Relaxed surfaces of As2O5 (Pnma)

Miller indices refer to the conventional cell with roughly a = 6.8 Å, b = 6.4 Å, c = 7.6 Å. A slab's termination, or an adsorbate's site, needn't be the most stable one. Unless it was free, the lattice is the bulk crystal's, which may come from another functional.

A (011) slab (24 As and 60 O atoms), relaxed in r2SCAN+rVV10 with the first 48 atoms held:
84
Lattice="6.8041 0 0 0 9.7541 0 0 0 30.2849" pbc="T T F"
O 2.295 0.927 11.511
O 6.269 0.942 11.523
O 1.107 5.804 11.511
O 3.937 5.819 11.523
O 4.253 3.165 11.723
O 5.953 8.042 11.723
O 0.851 3.305 11.837
O 2.551 8.182 11.837
As 0.897 1.645 12.1
As 2.505 6.522 12.1
As 4.299 3.232 13.402
As 5.907 8.109 13.402
O 4.253 1.572 13.664
O 5.953 6.449 13.664
O 0.851 1.712 13.779
O 2.551 6.589 13.779
O 2.867 3.935 13.979
O 5.697 3.95 13.991
O 0.535 8.812 13.979
O 4.509 8.827 13.991
O 2.539 0.103 14.836
O 0.863 4.98 14.836
As 0.838 0.474 15.14
As 4.24 0.48 15.145
As 2.564 5.351 15.14
As 5.966 5.357 15.145
O 5.941 0.85 15.449
O 4.265 5.727 15.449
O 1.107 1.881 16.294
O 3.937 1.895 16.306
O 2.295 6.758 16.294
O 6.269 6.772 16.306
O 5.953 4.118 16.506
O 4.253 8.995 16.506
O 2.551 4.258 16.62
O 0.851 9.135 16.62
As 2.505 2.598 16.883
As 0.897 7.476 16.883
As 5.907 4.185 18.185
As 4.299 9.062 18.185
O 5.953 2.526 18.447
O 4.253 7.403 18.447
O 2.551 2.665 18.562
O 0.851 7.542 18.562
O 2.867 0.012 18.762
O 5.697 0.026 18.774
O 0.535 4.889 18.762
O 4.509 4.903 18.774
O 5.877 2.68 6.86
O 4.329 7.557 6.86
As 5.862 2.389 8.424
As 4.344 7.266 8.424
O 5.905 0.699 8.799
O 4.301 5.576 8.799
O 0.477 2.936 9.311
O 4.47 3.008 9.288
O 2.925 7.813 9.311
O 5.737 7.885 9.288
O 2.423 4.303 9.838
O 0.98 9.18 9.838
As 4.24 4.487 10.232
As 5.966 9.364 10.232
As 0.805 4.282 10.422
As 2.597 9.159 10.422
O 4.189 0.069 10.481
O 6.017 4.946 10.481
O 0.787 0.884 19.803
O 2.615 5.761 19.803
As 5.999 1.548 19.863
As 4.207 6.425 19.863
As 2.564 1.344 20.053
As 0.838 6.221 20.053
O 4.382 1.528 20.447
O 5.825 6.405 20.447
O 2.335 2.823 20.997
O 6.327 2.894 20.974
O 1.068 7.7 20.997
O 3.879 7.771 20.974
O 2.503 0.254 21.485
O 0.899 5.131 21.485
As 0.942 3.441 21.86
As 2.46 8.318 21.86
O 0.927 3.15 23.425
O 2.475 8.027 23.425

A (101) slab (24 As and 60 O atoms), relaxed in r2SCAN+rVV10 with the first 35 atoms held:
84
Lattice="6.1865 0 0 0 10.157 0 0 0 29.0353" pbc="T T F"
O 1.547 0.66 11.72
O 0.291 5.455 11.992
O 2.802 5.455 11.992
As 4.64 5.394 12.065
O 1.547 8.151 12.197
O 1.547 2.969 12.29
As 1.547 4.595 12.706
O 4.64 6.895 13.001
As 1.547 1.438 13.309
O 3.384 1.516 13.255
O 5.895 1.516 13.255
O 4.64 4.237 13.516
O 4.64 9.24 13.584
As 1.547 8.398 13.857
As 4.64 0.718 14.037
O 1.547 10.033 14.31
O 1.547 4.879 14.378
O 0.291 7.6 14.639
O 2.802 7.6 14.639
As 4.64 7.678 14.585
O 1.547 2.221 14.893
As 4.64 4.521 15.188
O 4.64 6.147 15.604
O 4.64 0.965 15.697
As 1.547 3.722 15.829
O 3.384 3.661 15.902
O 5.895 3.661 15.902
O 4.64 8.456 16.174
O 1.547 5.218 16.771
O 0.291 10.013 17.044
O 2.802 10.013 17.044
As 4.64 9.952 17.116
O 1.547 2.552 17.248
O 1.547 7.527 17.341
As 1.547 9.153 17.757
O 0.237 0.229 6.739
As 4.82 0.861 7.066
O 1.607 3.069 7.074
O 1.657 8.21 7.204
As 1.791 10.023 7.478
O 5.163 2.26 8.028
O 6.113 6.866 8.188
O 3.569 7.099 8.154
O 4.679 4.585 8.484
As 1.737 7.016 8.461
O 4.458 9.839 8.473
As 1.7 3.563 8.605
O 1.964 5.318 8.814
As 4.76 6.199 8.952
O 1.425 0.073 9.219
O 2.996 2.831 9.474
As 4.817 3.099 9.577
O 0.447 3.366 9.765
O 1.7 7.675 10.001
As 4.69 10.084 10.142
O 4.922 1.54 10.561
O 4.663 6.516 10.603
O 5.916 9.131 10.802
As 1.566 9.332 10.776
O 3.401 9.32 10.904
O 4.579 3.882 11.138
O 4.583 1.328 18
O 5.836 6.083 18.257
As 1.488 5.978 18.372
O 3.315 6.069 18.391
O 4.789 8.866 18.532
O 4.591 3.654 18.643
As 1.478 2.791 18.913
As 4.619 5.285 19.106
O 1.408 4.42 19.364
O 1.508 9.462 19.441
As 4.578 2.033 19.573
O 0.233 1.957 19.687
O 2.747 2.041 19.722
O 1.349 6.704 20.018
As 4.641 9.058 20.22
O 3.395 7.994 20.493
O 4.506 0.542 20.645
O 4.781 5.321 20.825
As 1.576 8.244 20.822
O 5.889 8.312 20.998
O 4.662 2.971 21.253
O 3.906 4.043 21.252
O 1.792 8.702 22.346

A (100) slab (16 As and 40 O atoms), relaxed in r2SCAN+rVV10 with the first 28 atoms held:
56
Lattice="6.1865 0 0 0 7.5412 0 0 0 28.6758" pbc="T T F"
O 4.64 0.069 11.53
As 1.547 2.911 11.74
O 0.291 1.795 11.786
O 2.802 1.795 11.786
As 4.64 1.889 11.799
O 1.547 6.139 11.774
O 4.64 3.72 12.102
O 1.547 3.821 13.172
O 4.64 1.402 13.5
As 4.64 4.63 13.534
As 1.547 5.652 13.475
O 3.384 5.746 13.488
O 5.895 5.746 13.488
O 1.547 7.472 13.744
O 4.64 3.701 14.932
As 1.547 0.859 15.142
As 4.64 1.881 15.201
O 0.291 1.976 15.188
O 2.802 1.976 15.188
O 1.547 5.173 15.176
O 4.64 0.051 15.504
O 1.547 7.49 16.574
O 4.64 2.368 16.902
O 3.384 5.566 16.89
O 5.895 5.566 16.89
As 1.547 5.66 16.877
As 4.64 6.682 16.936
O 1.547 3.84 17.146
O 1.547 6.335 7.357
O 0.251 1.382 7.649
O 2.842 1.382 7.649
As 1.547 0.424 8.079
O 1.547 5.238 8.303
As 4.64 1.824 8.355
O 4.64 7.516 8.703
O 1.547 7.493 9.733
O 4.64 2.321 10.068
O 3.383 5.531 10.12
O 5.897 5.531 10.12
As 1.547 5.679 10.1
As 4.64 6.652 10.143
O 1.547 3.826 10.311
O 4.64 0.056 18.365
As 1.547 2.881 18.533
O 0.29 1.761 18.556
O 2.804 1.761 18.556
As 4.64 1.908 18.576
O 1.547 6.092 18.608
O 4.64 3.723 18.942
O 1.547 3.746 19.973
As 1.547 5.595 20.321
O 4.64 1.468 20.373
As 4.64 4.195 20.597
O 3.344 5.152 21.026
O 5.936 5.152 21.026
O 4.64 2.565 21.319

A (112) slab (32 As and 80 O atoms), relaxed in r2SCAN+rVV10 with the first 64 atoms held:
112
Lattice="9.1961 0 0 -0.8725 11.8607 0 0 0 29.025" pbc="T T F"
As 6.62 10.897 11.283
O 6.458 0.352 11.402
O 0.819 9.229 11.445
O 5 2.223 11.588
O 3.324 9.638 11.617
O 7.504 2.632 11.76
O 1.866 11.508 11.803
As 1.704 0.964 11.921
As 4.582 8.45 11.974
As 8.383 4.035 12.05
O 7.323 5.357 12.14
O 2.515 2.415 12.173
O 5.841 7.257 12.326
O 8.326 7.794 12.626
O 7.679 10.732 12.598
As 6.258 1.649 12.691
O 3.941 4.428 12.75
O 3.337 7.347 12.761
O 0.825 0.98 13.354
O 0.221 3.9 13.365
As 7.1 6.678 13.424
O 5.032 0.533 13.488
O 4.806 9.456 13.517
O 7.517 1.071 13.789
O 1.647 5.913 13.942
O 6.034 2.97 13.975
As 4.975 4.292 14.065
As 7.903 11.739 14.14
As 2.458 7.364 14.193
O 1.423 8.68 14.312
O 5.854 5.696 14.355
O 8.358 6.105 14.527
O -0.034 10.551 14.498
O 6.9 7.975 14.713
O 2.47 10.96 14.67
As 5.866 9.292 14.832
As 0.421 4.917 14.885
As 4.221 0.502 14.96
O 3.162 1.824 15.05
O 6.676 10.742 15.083
O 1.679 3.724 15.236
O 4.164 4.261 15.537
O 3.517 7.199 15.508
As 1.224 9.977 15.601
O 8.975 0.895 15.66
O 8.371 3.814 15.671
O 5.255 0.367 16.275
As 2.938 3.145 16.334
O 4.987 9.308 16.264
O 0.645 5.924 16.427
O -0.002 8.861 16.399
O 2.483 9.399 16.699
O 6.681 2.38 16.852
O 1 11.298 16.885
As 0.813 0.76 16.975
As 7.492 3.831 17.104
As 3.741 8.206 17.051
O 6.458 5.147 17.222
O 1.692 2.163 17.265
O 4.196 2.572 17.437
O 5 7.018 17.408
O 2.738 4.442 17.623
O 7.504 7.427 17.58
As 1.704 5.759 17.742
O 3.19 2.658 6.977
O 4.247 7.509 7.676
O 0.018 0.776 7.873
As 2.666 2.822 8.468
O 1.541 4.193 8.619
As 3.431 7.673 9.032
O 2.003 6.625 9.077
O 2.625 9.24 9.159
As 0.575 0.243 9.269
O 0.958 10.886 9.368
O 2.142 1.545 9.456
O 4.02 3.281 9.605
O 8.137 7.954 9.674
O 7.493 10.955 9.831
As 1.4 5.259 10.02
O 4.283 7.423 10.502
O 0.063 4.057 10.58
As 1.995 10.072 10.571
O 0.335 0.966 10.903
As -0.245 7.846 11.044
O 5.788 9.457 11.024
O 2.639 4.793 11.068
O 0.709 6.383 11.225
As 3.706 3.374 11.307
As 5.49 1.42 17.718
O 7.615 10.273 17.8
O 6.557 0.002 17.957
O 2.536 7.198 18.001
As -0.627 8.81 17.981
O 8.861 3.829 18.122
O 9.133 0.738 18.445
As 6.328 6.583 18.454
O 4.04 9.233 18.523
As 6.924 11.396 19.005
O 0.831 5.7 19.194
O 5.176 1.513 19.42
O 0.187 8.701 19.351
O 7.054 3.25 19.569
O 7.365 5.77 19.657
As 8.621 4.552 19.755
O 5.698 7.416 19.866
O 6.321 10.03 19.948
As 4.892 8.982 19.993
O 7.655 0.602 20.406
As 6.53 1.973 20.557
O -0.018 4.019 21.152
O 4.077 9.147 21.349
O 6.006 2.137 22.048
